Relaxed structures from a DFT study of SnH4 adsorbed on α-cristobalite SiO2(101) with 4.9 single silanols per nm²

They can include metastable forms and reference structures, such as a clean host or a free molecule. Learned potentials proposed many of the starting structures, and made any amorphous part.

A slab (H20O64Si32Sn), relaxed in r2SCAN+rVV10 with the first 40 atoms held:
117
Lattice="12.8567 0 0 -2.0524 12.6918 0 0 0 25" pbc="T T F"
H 7.08 2.814 5
H 3.353 5.987 5
H -0.375 9.16 5
H 8.755 12.333 5
H 1.73 0.184 5.474
H 10.859 3.357 5.474
H 7.132 6.53 5.474
H 3.405 9.703 5.474
O 5.86 1.102 6.332
O 2.133 4.275 6.332
O 11.262 7.448 6.332
O 7.535 10.621 6.332
Si 6.589 2.542 6.355
Si 2.862 5.715 6.355
Si -0.866 8.888 6.355
Si 8.264 12.061 6.355
Si 2.254 0.294 6.843
O 9.267 0.518 6.773
Si 11.383 3.467 6.843
O 5.539 3.691 6.773
Si 7.656 6.64 6.843
O 1.812 6.864 6.773
Si 3.929 9.813 6.843
O 10.941 10.037 6.773
O 0 2.816 6.898
O 9.129 5.989 6.898
O 5.402 9.162 6.898
O 1.675 12.335 6.898
Si 5.232 0.017 7.345
O 2.383 1.84 7.29
Si 1.505 3.19 7.345
O 11.512 5.013 7.29
Si 10.634 6.363 7.345
O 7.785 8.186 7.29
Si 6.907 9.536 7.345
O 4.058 11.358 7.29
O 7.806 2.577 7.414
O 4.078 5.75 7.414
O 0.351 8.923 7.414
O 9.48 12.096 7.414
Si 9.107 1.719 7.851
O 10.407 2.676 7.864
Si 5.378 4.892 7.853
O 6.68 5.848 7.863
Si 1.651 8.064 7.853
O 2.952 9.021 7.863
Si 10.779 11.237 7.853
O -0.775 12.193 7.864
O 5.233 0.653 8.829
O 1.523 3.84 8.818
O 10.653 7.005 8.823
O 6.924 10.18 8.823
O 1.464 7.481 9.348
O 10.581 10.662 9.349
O 8.925 1.145 9.35
O 5.194 4.319 9.354
O 0.074 2.179 10.24
O 9.189 5.356 10.247
O 5.453 8.529 10.237
Si 4.571 0.429 10.282
Si 0.847 3.602 10.257
Si 9.977 6.771 10.264
Si 6.246 9.941 10.262
O 1.729 11.708 10.282
O 3.57 1.648 10.628
O -0.177 4.807 10.585
O 8.963 7.984 10.591
O 5.232 11.152 10.597
Si 9.401 1.363 10.884
Si 5.666 4.542 10.888
Si 1.931 7.701 10.886
Si 11.057 10.873 10.884
O 10.872 0.76 11.142
O 7.133 3.929 11.149
O 3.402 7.094 11.146
O -0.334 10.249 11.124
O 2.048 9.269 11.244
O -1.669 12.44 11.25
O 9.51 2.93 11.254
O 5.786 6.111 11.25
O 5.747 0.45 11.396
Si 12.421 1.132 11.377
O 2.009 3.641 11.38
Si 8.681 4.308 11.382
O 11.135 6.792 11.395
Si 4.947 7.483 11.377
O 7.403 9.96 11.393
Si 1.206 10.639 11.392
Si -0.4 5.925 11.739
Si 8.729 9.102 11.743
Si 5.018 12.28 11.74
O 8.348 0.574 11.825
Si 3.328 2.787 11.758
O 4.609 3.771 11.842
O 0.873 6.917 11.829
O 9.996 10.102 11.833
O -0.198 1.811 12.839
O 8.915 4.981 12.849
O 5.18 8.164 12.839
O 1.385 11.272 12.876
H 0.707 1.762 13.179
O 2.942 2.127 13.192
H 9.824 4.944 13.178
O -0.752 5.196 13.153
H 6.086 8.118 13.176
O 8.378 8.377 13.159
H 2.282 11.312 13.229
O 4.693 11.577 13.174
H -0.348 4.339 13.328
H 8.782 7.521 13.337
H 5.075 10.71 13.348
H 3.503 1.443 13.575
H 6.856 2.121 13.776
H 4.729 0.626 14.756
Sn 6.121 1.535 15.195
H 7.169 0.523 16.072
H 5.602 2.837 16.169

A slab (H20O64Si32Sn), relaxed in r2SCAN+rVV10 with the first 40 atoms held:
117
Lattice="12.8567 0 0 -2.0524 12.6918 0 0 0 25" pbc="T T F"
H 7.08 2.814 5
H 3.353 5.987 5
H -0.375 9.16 5
H 8.755 12.333 5
H 1.73 0.184 5.474
H 10.859 3.357 5.474
H 7.132 6.53 5.474
H 3.405 9.703 5.474
O 5.86 1.102 6.332
O 2.133 4.275 6.332
O 11.262 7.448 6.332
O 7.535 10.621 6.332
Si 6.589 2.542 6.355
Si 2.862 5.715 6.355
Si -0.866 8.888 6.355
Si 8.264 12.061 6.355
Si 2.254 0.294 6.843
O 9.267 0.518 6.773
Si 11.383 3.467 6.843
O 5.539 3.691 6.773
Si 7.656 6.64 6.843
O 1.812 6.864 6.773
Si 3.929 9.813 6.843
O 10.941 10.037 6.773
O 0 2.816 6.898
O 9.129 5.989 6.898
O 5.402 9.162 6.898
O 1.675 12.335 6.898
Si 5.232 0.017 7.345
O 2.383 1.84 7.29
Si 1.505 3.19 7.345
O 11.512 5.013 7.29
Si 10.634 6.363 7.345
O 7.785 8.186 7.29
Si 6.907 9.536 7.345
O 4.058 11.358 7.29
O 7.806 2.577 7.414
O 4.078 5.75 7.414
O 0.351 8.923 7.414
O 9.48 12.096 7.414
Si 9.105 1.718 7.853
O 10.407 2.674 7.864
Si 5.379 4.893 7.851
O 6.68 5.849 7.863
Si 1.651 8.065 7.853
O 2.953 9.021 7.863
Si 10.78 11.237 7.853
O -0.775 12.194 7.863
O 5.249 0.661 8.823
O 1.506 3.827 8.829
O 10.652 7.014 8.818
O 6.926 10.178 8.823
O 8.907 1.142 9.349
O 5.197 4.318 9.35
O 10.594 10.654 9.348
O 1.467 7.492 9.354
O 9.204 5.352 10.24
O 5.463 8.529 10.247
O 1.728 11.701 10.237
Si 4.572 0.422 10.262
O 0.055 2.189 10.282
Si 0.844 3.603 10.281
Si 9.976 6.775 10.257
Si 6.25 9.944 10.264
O 3.557 1.632 10.597
O -0.158 4.821 10.628
O 8.953 7.98 10.585
O 5.236 11.157 10.592
Si 9.384 1.354 10.884
Si 5.674 4.536 10.883
Si 1.939 7.715 10.888
Si 11.061 10.873 10.885
O 10.849 0.73 11.124
O 7.145 3.933 11.141
O 3.407 7.102 11.148
O -0.324 10.266 11.145
O 9.513 2.921 11.248
O -1.678 12.441 11.243
O 5.783 6.102 11.254
O 2.06 9.283 11.25
O 5.729 0.442 11.393
Si 12.39 1.12 11.392
O 2.021 3.625 11.395
Si 8.694 4.305 11.377
O 11.139 6.815 11.38
Si 4.954 7.48 11.383
O 7.408 9.966 11.394
Si 1.221 10.655 11.376
Si 3.344 2.762 11.739
Si 8.73 9.099 11.74
Si 5.003 12.275 11.743
O 8.323 0.582 11.833
O 4.622 3.746 11.824
Si -0.399 5.961 11.757
O 0.884 6.944 11.842
O 10.004 10.09 11.829
O 8.931 4.982 12.839
O 5.188 8.153 12.849
O 1.454 11.336 12.839
O 12.57 1.752 12.876
H 0.612 1.796 13.225
O 3.015 2.061 13.174
H 9.836 4.933 13.179
O -0.787 5.302 13.192
H 6.098 8.119 13.177
O 8.377 8.371 13.154
H 2.36 11.292 13.175
O 4.651 11.55 13.159
H 8.784 7.516 13.331
H 5.056 10.696 13.339
H 3.399 1.195 13.351
H -0.219 4.627 13.583
H 3.139 5.305 13.758
H 1.011 3.824 14.758
Sn 2.409 4.73 15.184
H 3.457 3.718 16.061
H 1.901 6.039 16.154

A slab (H20O64Si32Sn), relaxed in r2SCAN+rVV10 with the first 40 atoms held:
117
Lattice="12.8567 0 0 -2.0524 12.6918 0 0 0 25" pbc="T T F"
H 7.08 2.814 5
H 3.353 5.987 5
H -0.375 9.16 5
H 8.755 12.333 5
H 1.73 0.184 5.474
H 10.859 3.357 5.474
H 7.132 6.53 5.474
H 3.405 9.703 5.474
O 5.86 1.102 6.332
O 2.133 4.275 6.332
O 11.262 7.448 6.332
O 7.535 10.621 6.332
Si 6.589 2.542 6.355
Si 2.862 5.715 6.355
Si -0.866 8.888 6.355
Si 8.264 12.061 6.355
Si 2.254 0.294 6.843
O 9.267 0.518 6.773
Si 11.383 3.467 6.843
O 5.539 3.691 6.773
Si 7.656 6.64 6.843
O 1.812 6.864 6.773
Si 3.929 9.813 6.843
O 10.941 10.037 6.773
O 0 2.816 6.898
O 9.129 5.989 6.898
O 5.402 9.162 6.898
O 1.675 12.335 6.898
Si 5.232 0.017 7.345
O 2.383 1.84 7.29
Si 1.505 3.19 7.345
O 11.512 5.013 7.29
Si 10.634 6.363 7.345
O 7.785 8.186 7.29
Si 6.907 9.536 7.345
O 4.058 11.358 7.29
O 7.806 2.577 7.414
O 4.078 5.75 7.414
O 0.351 8.923 7.414
O 9.48 12.096 7.414
Si 9.105 1.718 7.853
O 10.407 2.674 7.864
Si 5.379 4.893 7.851
O 6.68 5.849 7.863
Si 1.651 8.065 7.853
O 2.953 9.021 7.863
Si 10.78 11.237 7.853
O -0.775 12.194 7.863
O 5.249 0.66 8.823
O 1.506 3.826 8.829
O 10.652 7.014 8.818
O 6.926 10.178 8.823
O 8.907 1.143 9.349
O 5.197 4.318 9.35
O 10.593 10.655 9.348
O 1.466 7.492 9.354
O 9.205 5.351 10.239
O 5.462 8.528 10.247
O 1.727 11.7 10.237
Si 4.571 0.421 10.262
O 0.055 2.188 10.282
Si 0.845 3.601 10.282
Si 9.976 6.775 10.257
Si 6.25 9.944 10.264
O 3.557 1.632 10.597
O -0.158 4.82 10.628
O 8.952 7.979 10.586
O 5.236 11.156 10.592
Si 9.383 1.354 10.884
Si 5.674 4.536 10.883
Si 1.939 7.714 10.889
Si 11.06 10.873 10.886
O 10.848 0.73 11.124
O 7.145 3.933 11.141
O 3.406 7.102 11.149
O -0.325 10.266 11.145
O -1.679 12.441 11.245
O 9.513 2.921 11.25
O 5.782 6.103 11.255
O 2.059 9.282 11.251
O 5.729 0.441 11.393
Si 12.389 1.119 11.392
O 2.021 3.623 11.396
Si 8.694 4.305 11.377
O 11.139 6.814 11.379
Si 4.954 7.481 11.383
O 7.408 9.966 11.394
Si 1.22 10.655 11.377
Si 3.344 2.76 11.74
Si 8.729 9.098 11.74
Si 5.002 12.274 11.743
O 8.322 0.582 11.833
O 4.622 3.745 11.824
Si -0.399 5.959 11.758
O 0.883 6.942 11.843
O 10.003 10.089 11.83
O 8.931 4.984 12.839
O 5.188 8.154 12.849
O 1.453 11.337 12.839
O 12.568 1.752 12.876
H 0.609 1.793 13.228
O 3.018 2.058 13.175
H 9.837 4.938 13.177
O -0.789 5.3 13.191
H 6.098 8.121 13.176
O 8.376 8.37 13.154
H 2.359 11.293 13.175
O 4.651 11.55 13.159
H 3.402 1.192 13.349
H 8.781 7.514 13.331
H 5.054 10.694 13.338
H -0.226 4.618 13.578
H 3.147 5.29 13.776
H 1.004 3.816 14.751
Sn 2.4 4.715 15.193
H 3.436 3.696 16.078
H 1.887 6.023 16.16
